Relaxed structures: amorphous Nb0.7Ti0.3O2.35 on GaN

The learned potential PET-MAD made the insulator by melting and quenching. DFT then relaxed each cell, the stacks only partly.

A periodic stack with two interfaces, and hydrogen caps where the channel is cut (Ga120H18N120Nb22O82Ti9), relaxed in r2SCAN:
371
Lattice="9.5674 5.5237 0 -9.5674 5.5237 0 0 0 49.8837" pbc="T T T"
Ga -1.591 2.772 0.033
Ga 3.199 5.507 0.047
Ga 6.377 5.567 -0.001
Ga 1.635 8.277 0.029
Ga -4.734 2.825 0.072
Ga -6.396 5.542 0.084
Ga -3.138 5.562 0.052
N -0.01 1.823 0.631
N 3.157 1.87 0.65
N 4.806 4.573 0.578
N -3.175 7.394 0.647
N 0.032 7.365 0.637
N 3.25 7.377 0.646
N -1.606 10.117 0.599
N 1.554 10.124 0.604
N -3.174 1.87 0.694
N -1.551 4.607 0.661
N 1.604 4.605 0.677
N -4.767 4.676 0.686
Ga -3.184 1.846 2.617
Ga -0.001 1.837 2.581
Ga 3.184 1.853 2.593
Ga -4.779 4.616 2.618
Ga -1.585 4.602 2.601
Ga 1.59 4.601 2.604
Ga 4.79 4.594 2.567
Ga -3.189 7.373 2.592
Ga 0.002 7.362 2.588
Ga 3.198 7.366 2.601
Ga -1.594 10.125 2.567
Ga 1.58 10.128 2.581
N 0 0 3.237
N -4.784 2.762 3.237
N -1.595 2.762 3.237
N 1.595 2.762 3.237
N 4.784 2.762 3.237
N -6.378 5.524 3.237
N -3.189 5.524 3.237
N 0 5.524 3.237
N 3.189 5.524 3.237
N 6.378 5.524 3.237
N -1.595 8.286 3.237
N 1.595 8.286 3.237
Ga 0 0 5.194
Ga -4.784 2.762 5.194
Ga -1.595 2.762 5.194
Ga 1.595 2.762 5.194
Ga 4.784 2.762 5.194
Ga -6.378 5.524 5.194
Ga -3.189 5.524 5.194
Ga 0 5.524 5.194
Ga 3.189 5.524 5.194
Ga 6.378 5.524 5.194
Ga -1.595 8.286 5.194
Ga 1.595 8.286 5.194
N -3.189 1.841 5.835
N 0 1.841 5.835
N 3.189 1.841 5.835
N -7.973 4.603 5.835
N -4.784 4.603 5.835
N -1.595 4.603 5.835
N 1.595 4.603 5.835
N 4.784 4.603 5.835
N 7.973 4.603 5.835
N -3.189 7.365 5.835
N 0 7.365 5.835
N 3.189 7.365 5.835
Ga -3.189 1.841 7.792
Ga 0 1.841 7.792
Ga 3.189 1.841 7.792
Ga -7.973 4.603 7.792
Ga -4.784 4.603 7.792
Ga -1.595 4.603 7.792
Ga 1.595 4.603 7.792
Ga 4.784 4.603 7.792
Ga 7.973 4.603 7.792
Ga -3.189 7.365 7.792
Ga 0 7.365 7.792
Ga 3.189 7.365 7.792
N 0 0 8.432
N -4.784 2.762 8.432
N -1.595 2.762 8.432
N 1.595 2.762 8.432
N 4.784 2.762 8.432
N -6.378 5.524 8.432
N -3.189 5.524 8.432
N 0 5.524 8.432
N 3.189 5.524 8.432
N 6.378 5.524 8.432
N -1.595 8.286 8.432
N 1.595 8.286 8.432
Ga 0 0 10.389
Ga -4.784 2.762 10.389
Ga -1.595 2.762 10.389
Ga 1.595 2.762 10.389
Ga 4.784 2.762 10.389
Ga -6.378 5.524 10.389
Ga -3.189 5.524 10.389
Ga 0 5.524 10.389
Ga 3.189 5.524 10.389
Ga 6.378 5.524 10.389
Ga -1.595 8.286 10.389
Ga 1.595 8.286 10.389
N -3.189 1.841 11.029
N 0 1.841 11.029
N 3.189 1.841 11.029
N -7.973 4.603 11.029
N -4.784 4.603 11.029
N -1.595 4.603 11.029
N 1.595 4.603 11.029
N 4.784 4.603 11.029
N 7.973 4.603 11.029
N -3.189 7.365 11.029
N 0 7.365 11.029
N 3.189 7.365 11.029
H -3.189 1.841 12.049
H 0 1.841 12.049
H 3.189 1.841 12.049
H -7.973 4.603 12.049
H -1.595 4.603 12.049
H 4.784 4.603 12.049
H -3.189 7.365 12.049
H 0 7.365 12.049
H 3.189 7.365 12.049
H -3.189 1.841 16.009
H 0 1.841 16.009
H 3.189 1.841 16.009
H -7.973 4.603 16.009
H -1.595 4.603 16.009
H 4.784 4.603 16.009
H -3.189 7.365 16.009
H 0 7.365 16.009
H 3.189 7.365 16.009
N -3.189 1.841 17.029
N 0 1.841 17.029
N 3.189 1.841 17.029
N -7.973 4.603 17.029
N -4.784 4.603 17.029
N -1.595 4.603 17.029
N 1.595 4.603 17.029
N 4.784 4.603 17.029
N 7.973 4.603 17.029
N -3.189 7.365 17.029
N 0 7.365 17.029
N 3.189 7.365 17.029
Ga 0 0 17.669
Ga -4.784 2.762 17.669
Ga -1.595 2.762 17.669
Ga 1.595 2.762 17.669
Ga 4.784 2.762 17.669
Ga -6.378 5.524 17.669
Ga -3.189 5.524 17.669
Ga 0 5.524 17.669
Ga 3.189 5.524 17.669
Ga 6.378 5.524 17.669
Ga -1.595 8.286 17.669
Ga 1.595 8.286 17.669
N 0 0 19.626
N -4.784 2.762 19.626
N -1.595 2.762 19.626
N 1.595 2.762 19.626
N 4.784 2.762 19.626
N -6.378 5.524 19.626
N -3.189 5.524 19.626
N 0 5.524 19.626
N 3.189 5.524 19.626
N 6.378 5.524 19.626
N -1.595 8.286 19.626
N 1.595 8.286 19.626
Ga -3.189 1.841 20.266
Ga 0 1.841 20.266
Ga 3.189 1.841 20.266
Ga -7.973 4.603 20.266
Ga -4.784 4.603 20.266
Ga -1.595 4.603 20.266
Ga 1.595 4.603 20.266
Ga 4.784 4.603 20.266
Ga 7.973 4.603 20.266
Ga -3.189 7.365 20.266
Ga 0 7.365 20.266
Ga 3.189 7.365 20.266
N -3.189 1.841 22.223
N 0 1.841 22.223
N 3.189 1.841 22.223
N -7.973 4.603 22.223
N -4.784 4.603 22.223
N -1.595 4.603 22.223
N 1.595 4.603 22.223
N 4.784 4.603 22.223
N 7.973 4.603 22.223
N -3.189 7.365 22.223
N 0 7.365 22.223
N 3.189 7.365 22.223
Ga 0 0 22.863
Ga -4.784 2.762 22.863
Ga -1.595 2.762 22.863
Ga 1.595 2.762 22.863
Ga 4.784 2.762 22.863
Ga -6.378 5.524 22.863
Ga -3.189 5.524 22.863
Ga 0 5.524 22.863
Ga 3.189 5.524 22.863
Ga 6.378 5.524 22.863
Ga -1.595 8.286 22.863
Ga 1.595 8.286 22.863
N 0 0 24.82
N -4.784 2.762 24.82
N -1.595 2.762 24.82
N 1.595 2.762 24.82
N 4.784 2.762 24.82
N -6.378 5.524 24.82
N -3.189 5.524 24.82
N 0 5.524 24.82
N 3.189 5.524 24.82
N 6.378 5.524 24.82
N -1.595 8.286 24.82
N 1.595 8.286 24.82
Ga 4.78 4.605 25.438
Ga -6.38 7.363 25.443
Ga -0.003 1.836 25.464
Ga -7.974 4.61 25.494
Ga -4.791 4.601 25.478
Ga -1.594 4.608 25.481
Ga 1.597 4.612 25.471
Ga -3.186 7.363 25.487
Ga -0.004 7.362 25.485
Ga 3.198 7.362 25.453
Ga 6.369 7.362 25.468
Ga -1.594 10.123 25.45
N 4.769 4.599 27.35
N -0.012 1.835 27.423
N 3.168 1.843 27.363
N -4.818 4.595 27.427
N -1.597 4.607 27.441
N 1.596 4.625 27.426
N 6.353 7.347 27.421
N 3.208 7.354 27.376
N -1.6 10.105 27.364
N -7.985 4.615 27.478
N -3.192 7.348 27.467
N -0.009 7.353 27.455
Ga -1.61 2.743 28.008
Ga 1.584 2.776 27.981
Ga 4.759 2.77 27.986
Ga 3.21 5.526 28.05
Ga 6.368 5.483 27.993
Ga 1.611 8.265 28.008
Ga -3.222 5.502 28.084
Ga 0.004 5.513 28.111
Ga 9.521 5.514 28.086
Ga -6.379 5.554 28.093
Ga -1.596 8.293 28.094
Ga 4.764 8.279 28.082
O -1.866 2.717 29.842
O 1.607 2.817 29.842
O 4.489 2.94 29.793
O 6.327 5.11 29.802
O 1.987 8.076 29.786
O -3.393 5.196 29.897
O 9.106 5.497 29.875
O 3.492 5.631 29.885
O -6.339 5.964 29.904
O -1.556 8.479 29.936
O 0.079 5.41 29.958
O 4.756 8.299 29.973
Ti -1.596 10.008 30.812
Nb 2.793 1.948 30.908
Nb -2.944 3.704 30.916
Nb 4.747 4.505 31.017
Nb 3.221 7.586 31.054
Nb 0.044 5.379 31.806
O 3.685 3.302 32.04
O -1.676 4.575 32.003
O 4.457 6.207 32.032
O 1.738 6.537 31.996
O 1.654 1.206 32.197
O 6.331 4.554 32.154
O 2.655 8.82 32.341
O -0.038 9.675 32.265
O -1.537 0.929 32.381
O -3.671 2.722 32.403
O -0.568 6.956 32.624
Ti 0.125 0.392 32.852
Ti 6.177 6.492 32.876
O 0.838 4.115 33.039
Nb 0.939 8.091 33.121
O 0.229 0.365 34.609
O 5.664 6.176 34.568
O 1.966 7.395 34.614
O -0.157 8.505 34.708
Ti 1.356 4.141 34.791
O 3.131 4.502 34.824
O -1.722 2.36 35.288
Ti 4.691 5.027 35.546
O 0.27 5.492 35.538
O 1.167 2.624 35.739
O 5.942 3.691 35.934
Nb 0.592 7.261 35.983
Nb -0.505 1.46 36.075
O 8.181 5.351 36.9
O 4.197 5.815 37.093
O -0.993 7.867 37.081
Nb -2.213 9.266 37.145
O 1.801 7.273 37.48
O 1.729 4.434 37.682
O -7.647 6.189 37.697
O -0.234 2.29 37.854
Nb 1.628 2.298 38.146
O 3.697 2.782 38.175
Nb 2.707 5.765 38.299
O 6.443 3.756 38.772
Ti 4.73 3.383 39.411
O 3.871 5.021 39.687
O -4.162 6.671 39.663
O 1.388 6.093 39.992
O 1.591 2.507 40.145
O 4.29 2.781 41.264
O -4.702 4.223 41.266
Nb -4.66 6.15 41.255
Ti 2.521 2.625 41.63
Nb 1.549 6.146 41.758
O -6.571 6.238 41.861
O 2.794 7.491 42.033
O 2.173 4.476 42.429
O -3.27 6.457 42.509
Ti 4.173 8.62 42.523
O -0.09 6.581 42.591
O -1.889 8.923 42.89
Nb -1.762 7.299 43.351
O 5.366 7.503 43.379
O 2.096 2.285 43.535
O 0.613 10.64 43.507
O -6.123 4.199 43.67
Nb -7.388 5.724 43.775
O 4.258 4.996 44.241
Nb 2.83 3.803 44.58
Nb 5.288 6.508 44.958
O -2.095 7.221 45.225
O 6.86 5.577 45.46
O 3.752 2.688 45.642
O -7.182 6.037 45.603
O 1.556 4.501 45.72
O -0.387 2.088 45.929
O -3.279 2.423 45.933
O 0.457 6.978 45.95
O 3.631 6.964 45.876
O -1.468 4.669 46.15
O -4.446 5.313 46.12
Nb -5.726 6.526 46.842
Nb -1.188 6.606 46.824
Ti 0.087 3.516 46.879
Nb 7.838 6.494 46.932
Nb -3.251 4.067 46.955
Nb 2.093 6.584 46.981
O -1.592 2.84 48.019
O 0.21 5.533 47.997
O 9.114 5.651 47.963
O -1.404 7.982 48.041
O 1.259 2.858 48.059
O 2.997 5.433 48.11
O -6.536 5.537 48.142
O -2.66 5.582 48.133
O 6.445 6.011 48.101
O -4.881 7.685 48.061
O 1.897 8.01 48.086
O -4.358 3.338 48.22
Ga 9.531 5.531 49.798
Ga -4.793 8.234 49.831
Ga 1.569 2.78 49.871
Ga 0.042 5.522 49.876
Ga -1.574 8.273 49.867

A periodic stack with two interfaces, and hydrogen caps where the channel is cut (Ga120H18N120Nb22O82Ti9), relaxed in r2SCAN:
371
Lattice="9.5674 5.5237 0 -9.5674 5.5237 0 0 0 50.4862" pbc="T T T"
Ga -4.761 2.77 0.03
Ga -1.597 2.763 0.008
Ga -3.186 5.514 0.035
Ga 6.387 5.52 0.023
Ga -0.002 11.024 0.038
Ga -6.338 5.507 0.143
Ga 3.196 5.526 0.075
N 0.035 7.36 0.536
N -0.003 1.834 0.608
N 3.164 1.864 0.598
N 1.605 4.554 0.6
N 4.788 4.594 0.65
N 6.389 7.35 0.643
N -3.194 7.355 0.634
N -7.971 4.608 0.673
N -4.737 4.585 0.734
N -1.586 4.599 0.669
N 3.21 7.372 0.653
N -1.587 10.111 0.653
Ga 0.008 7.365 2.548
Ga -3.188 1.841 2.592
Ga 0.003 1.845 2.572
Ga 3.181 1.856 2.571
Ga -4.77 4.598 2.636
Ga -1.596 4.603 2.598
Ga 1.593 4.588 2.568
Ga 4.786 4.601 2.593
Ga -3.192 7.363 2.584
Ga 3.192 7.372 2.594
Ga -1.594 10.125 2.595
Ga 1.591 10.123 2.606
N 0 0 3.237
N -4.784 2.762 3.237
N -1.595 2.762 3.237
N 1.595 2.762 3.237
N 4.784 2.762 3.237
N -6.378 5.524 3.237
N -3.189 5.524 3.237
N 0 5.524 3.237
N 3.189 5.524 3.237
N 6.378 5.524 3.237
N -1.595 8.286 3.237
N 1.595 8.286 3.237
Ga 0 0 5.194
Ga -4.784 2.762 5.194
Ga -1.595 2.762 5.194
Ga 1.595 2.762 5.194
Ga 4.784 2.762 5.194
Ga -6.378 5.524 5.194
Ga -3.189 5.524 5.194
Ga 0 5.524 5.194
Ga 3.189 5.524 5.194
Ga 6.378 5.524 5.194
Ga -1.595 8.286 5.194
Ga 1.595 8.286 5.194
N -3.189 1.841 5.835
N 0 1.841 5.835
N 3.189 1.841 5.835
N -7.973 4.603 5.835
N -4.784 4.603 5.835
N -1.595 4.603 5.835
N 1.595 4.603 5.835
N 4.784 4.603 5.835
N 7.973 4.603 5.835
N -3.189 7.365 5.835
N 0 7.365 5.835
N 3.189 7.365 5.835
Ga -3.189 1.841 7.792
Ga 0 1.841 7.792
Ga 3.189 1.841 7.792
Ga -7.973 4.603 7.792
Ga -4.784 4.603 7.792
Ga -1.595 4.603 7.792
Ga 1.595 4.603 7.792
Ga 4.784 4.603 7.792
Ga 7.973 4.603 7.792
Ga -3.189 7.365 7.792
Ga 0 7.365 7.792
Ga 3.189 7.365 7.792
N 0 0 8.432
N -4.784 2.762 8.432
N -1.595 2.762 8.432
N 1.595 2.762 8.432
N 4.784 2.762 8.432
N -6.378 5.524 8.432
N -3.189 5.524 8.432
N 0 5.524 8.432
N 3.189 5.524 8.432
N 6.378 5.524 8.432
N -1.595 8.286 8.432
N 1.595 8.286 8.432
Ga 0 0 10.389
Ga -4.784 2.762 10.389
Ga -1.595 2.762 10.389
Ga 1.595 2.762 10.389
Ga 4.784 2.762 10.389
Ga -6.378 5.524 10.389
Ga -3.189 5.524 10.389
Ga 0 5.524 10.389
Ga 3.189 5.524 10.389
Ga 6.378 5.524 10.389
Ga -1.595 8.286 10.389
Ga 1.595 8.286 10.389
N -3.189 1.841 11.029
N 0 1.841 11.029
N 3.189 1.841 11.029
N -7.973 4.603 11.029
N -4.784 4.603 11.029
N -1.595 4.603 11.029
N 1.595 4.603 11.029
N 4.784 4.603 11.029
N 7.973 4.603 11.029
N -3.189 7.365 11.029
N 0 7.365 11.029
N 3.189 7.365 11.029
H -3.189 1.841 12.049
H 0 1.841 12.049
H 3.189 1.841 12.049
H -7.973 4.603 12.049
H -1.595 4.603 12.049
H 4.784 4.603 12.049
H -3.189 7.365 12.049
H 0 7.365 12.049
H 3.189 7.365 12.049
H -3.189 1.841 16.009
H 0 1.841 16.009
H 3.189 1.841 16.009
H -7.973 4.603 16.009
H -1.595 4.603 16.009
H 4.784 4.603 16.009
H -3.189 7.365 16.009
H 0 7.365 16.009
H 3.189 7.365 16.009
N -3.189 1.841 17.029
N 0 1.841 17.029
N 3.189 1.841 17.029
N -7.973 4.603 17.029
N -4.784 4.603 17.029
N -1.595 4.603 17.029
N 1.595 4.603 17.029
N 4.784 4.603 17.029
N 7.973 4.603 17.029
N -3.189 7.365 17.029
N 0 7.365 17.029
N 3.189 7.365 17.029
Ga 0 0 17.669
Ga -4.784 2.762 17.669
Ga -1.595 2.762 17.669
Ga 1.595 2.762 17.669
Ga 4.784 2.762 17.669
Ga -6.378 5.524 17.669
Ga -3.189 5.524 17.669
Ga 0 5.524 17.669
Ga 3.189 5.524 17.669
Ga 6.378 5.524 17.669
Ga -1.595 8.286 17.669
Ga 1.595 8.286 17.669
N 0 0 19.626
N -4.784 2.762 19.626
N -1.595 2.762 19.626
N 1.595 2.762 19.626
N 4.784 2.762 19.626
N -6.378 5.524 19.626
N -3.189 5.524 19.626
N 0 5.524 19.626
N 3.189 5.524 19.626
N 6.378 5.524 19.626
N -1.595 8.286 19.626
N 1.595 8.286 19.626
Ga -3.189 1.841 20.266
Ga 0 1.841 20.266
Ga 3.189 1.841 20.266
Ga -7.973 4.603 20.266
Ga -4.784 4.603 20.266
Ga -1.595 4.603 20.266
Ga 1.595 4.603 20.266
Ga 4.784 4.603 20.266
Ga 7.973 4.603 20.266
Ga -3.189 7.365 20.266
Ga 0 7.365 20.266
Ga 3.189 7.365 20.266
N -3.189 1.841 22.223
N 0 1.841 22.223
N 3.189 1.841 22.223
N -7.973 4.603 22.223
N -4.784 4.603 22.223
N -1.595 4.603 22.223
N 1.595 4.603 22.223
N 4.784 4.603 22.223
N 7.973 4.603 22.223
N -3.189 7.365 22.223
N 0 7.365 22.223
N 3.189 7.365 22.223
Ga 0 0 22.863
Ga -4.784 2.762 22.863
Ga -1.595 2.762 22.863
Ga 1.595 2.762 22.863
Ga 4.784 2.762 22.863
Ga -6.378 5.524 22.863
Ga -3.189 5.524 22.863
Ga 0 5.524 22.863
Ga 3.189 5.524 22.863
Ga 6.378 5.524 22.863
Ga -1.595 8.286 22.863
Ga 1.595 8.286 22.863
N 0 0 24.82
N -4.784 2.762 24.82
N -1.595 2.762 24.82
N 1.595 2.762 24.82
N 4.784 2.762 24.82
N -6.378 5.524 24.82
N -3.189 5.524 24.82
N 0 5.524 24.82
N 3.189 5.524 24.82
N 6.378 5.524 24.82
N -1.595 8.286 24.82
N 1.595 8.286 24.82
Ga -3.194 1.845 25.482
Ga -0.006 1.837 25.456
Ga -7.968 4.608 25.471
Ga -4.782 4.612 25.47
Ga -1.605 4.603 25.47
Ga 1.589 4.61 25.462
Ga 4.779 4.596 25.463
Ga -6.369 7.366 25.468
Ga -3.192 7.369 25.468
Ga 0.001 7.371 25.476
Ga 3.181 7.366 25.464
Ga -1.589 10.123 25.459
N -0.018 1.835 27.401
N 3.202 1.864 27.421
N -7.955 4.628 27.423
N -4.789 4.631 27.41
N -1.635 4.596 27.416
N 1.569 4.623 27.426
N 4.762 4.599 27.409
N -3.198 7.388 27.402
N -0.001 7.385 27.429
N 3.159 7.365 27.409
N -1.579 10.126 27.407
N 6.346 7.371 27.472
Ga -4.833 2.792 28.039
Ga 1.596 2.773 27.969
Ga -0.04 5.532 28.043
Ga 3.178 5.53 28.03
Ga 6.372 5.506 28.013
Ga 0.007 11.034 28.039
Ga -1.612 2.771 28.065
Ga 4.792 2.773 28.098
Ga -6.37 5.551 28.08
Ga -3.212 5.551 28.088
Ga -1.612 8.286 28.055
Ga 1.592 8.307 28.081
O 1.467 2.631 29.813
O -5.233 3.02 29.812
O 6.418 5.124 29.795
O -0.381 5.587 29.834
O -1.412 2.6 29.918
O 3.204 5.505 29.873
O -6.266 5.683 29.932
O -3.233 5.82 29.912
O -1.649 8.238 29.931
O 1.536 8.592 29.912
O 0.037 0.033 29.951
O -4.685 8.208 29.971
Nb 0.081 1.824 30.673
Ti -1.644 6.295 30.832
Ti 6.429 3.893 31.025
Nb -5.124 6.691 31.21
Nb 3.25 9.151 31.188
Nb 0.01 9.041 31.29
Nb 3.499 5.591 31.671
O -1.591 9.866 31.932
O -5.137 4.859 32.017
O -0.293 7.407 31.961
O 5.098 4.755 32.076
O -3.458 7.297 32.12
O 3.377 7.471 32.119
O 1.548 9.709 32.129
O 3.228 1.986 32.341
O -1.892 5.211 32.31
O 0.432 2.151 32.455
O 2.293 4.529 32.502
Ti 1.89 2.849 33.467
Nb -2.778 6.046 33.73
O 0.321 4.236 34.213
O -4.489 5.847 34.593
O -1.925 7.448 34.721
O 1.823 1.489 34.788
O -2.362 4.633 34.871
O 2.651 3.777 35.133
O -5.503 3.344 35.479
O 2.243 6.514 35.549
Nb 1.109 4.862 35.653
Nb -4.007 4.568 36.011
Nb 2.129 2.123 36.531
Nb -1.51 7.332 36.565
Nb 3.086 7.785 36.596
O -0.123 6.124 36.66
O -3.143 3.012 36.815
O 0.912 3.475 37.011
O -0.799 8.976 37.005
O -2.879 5.948 37.066
O 3.801 2.431 37.337
O -5.136 5.197 37.444
O -8.022 6.231 37.61
O 4.305 6.917 37.677
O 2.007 8.773 37.732
O 7.059 5.747 37.872
O -2.818 8.14 37.993
Ti 6.103 7.305 38.061
Nb -4.384 6.871 38.182
Ti -1.826 9.756 38.509
Ti -8.088 4.757 38.728
O -0.216 10.129 39.305
O -3.344 2.549 39.647
O -4.513 6.705 39.873
O 6.799 4.145 40.221
O -7.126 5.021 40.193
Nb -3.169 3.081 41.533
O -1.822 4.117 41.475
O -4.796 4.034 41.6
O 2.12 8.201 41.659
O 6.769 6.633 41.816
Nb -6.706 4.182 41.935
Nb 6.936 4.823 41.917
O -0.92 10.005 42.573
O -7.927 5.366 43.036
O 5.757 4.169 43.227
O -0.338 1.959 43.71
Nb -0.005 0.128 43.828
O -3.123 3.122 43.828
O -5.999 3.629 43.861
O 4.717 6.486 44.384
O 7.418 6.019 44.521
Ti 5.89 5.037 44.863
Nb -1.764 2.496 45.042
Nb 4.629 8.256 44.979
O 0.134 10.733 45.611
O -2.833 9.296 45.951
O -3.136 2.055 46.251
O -0.076 2.186 46.3
O -1.578 4.114 46.266
O -4.64 4.132 46.405
O 4.562 4.84 46.417
O 3.279 7.587 46.363
O 1.532 4.776 46.451
O -7.186 5.433 46.764
Nb 3.066 5.776 46.926
Nb 0.825 0.703 47.211
Ti 0.212 3.855 47.41
Nb -3.067 3.79 47.661
Nb 6.311 3.744 47.8
Ti -6.219 4.03 47.793
O 1.251 2.503 48.43
O -1.731 2.837 48.643
O 4.87 2.883 48.616
O -1.857 8.406 48.644
O -4.606 2.984 48.67
O 0.012 5.051 48.68
O -3.052 5.311 48.671
O 6.387 5.374 48.664
O 3.123 5.673 48.718
O 2.096 8.599 48.658
O 0.062 10.966 48.663
O -5.934 5.366 48.879
Ga 1.565 2.722 50.332
Ga 1.654 8.319 50.418
Ga 0.001 5.482 50.466
Ga -4.792 8.274 50.459
Ga -1.596 8.275 50.467
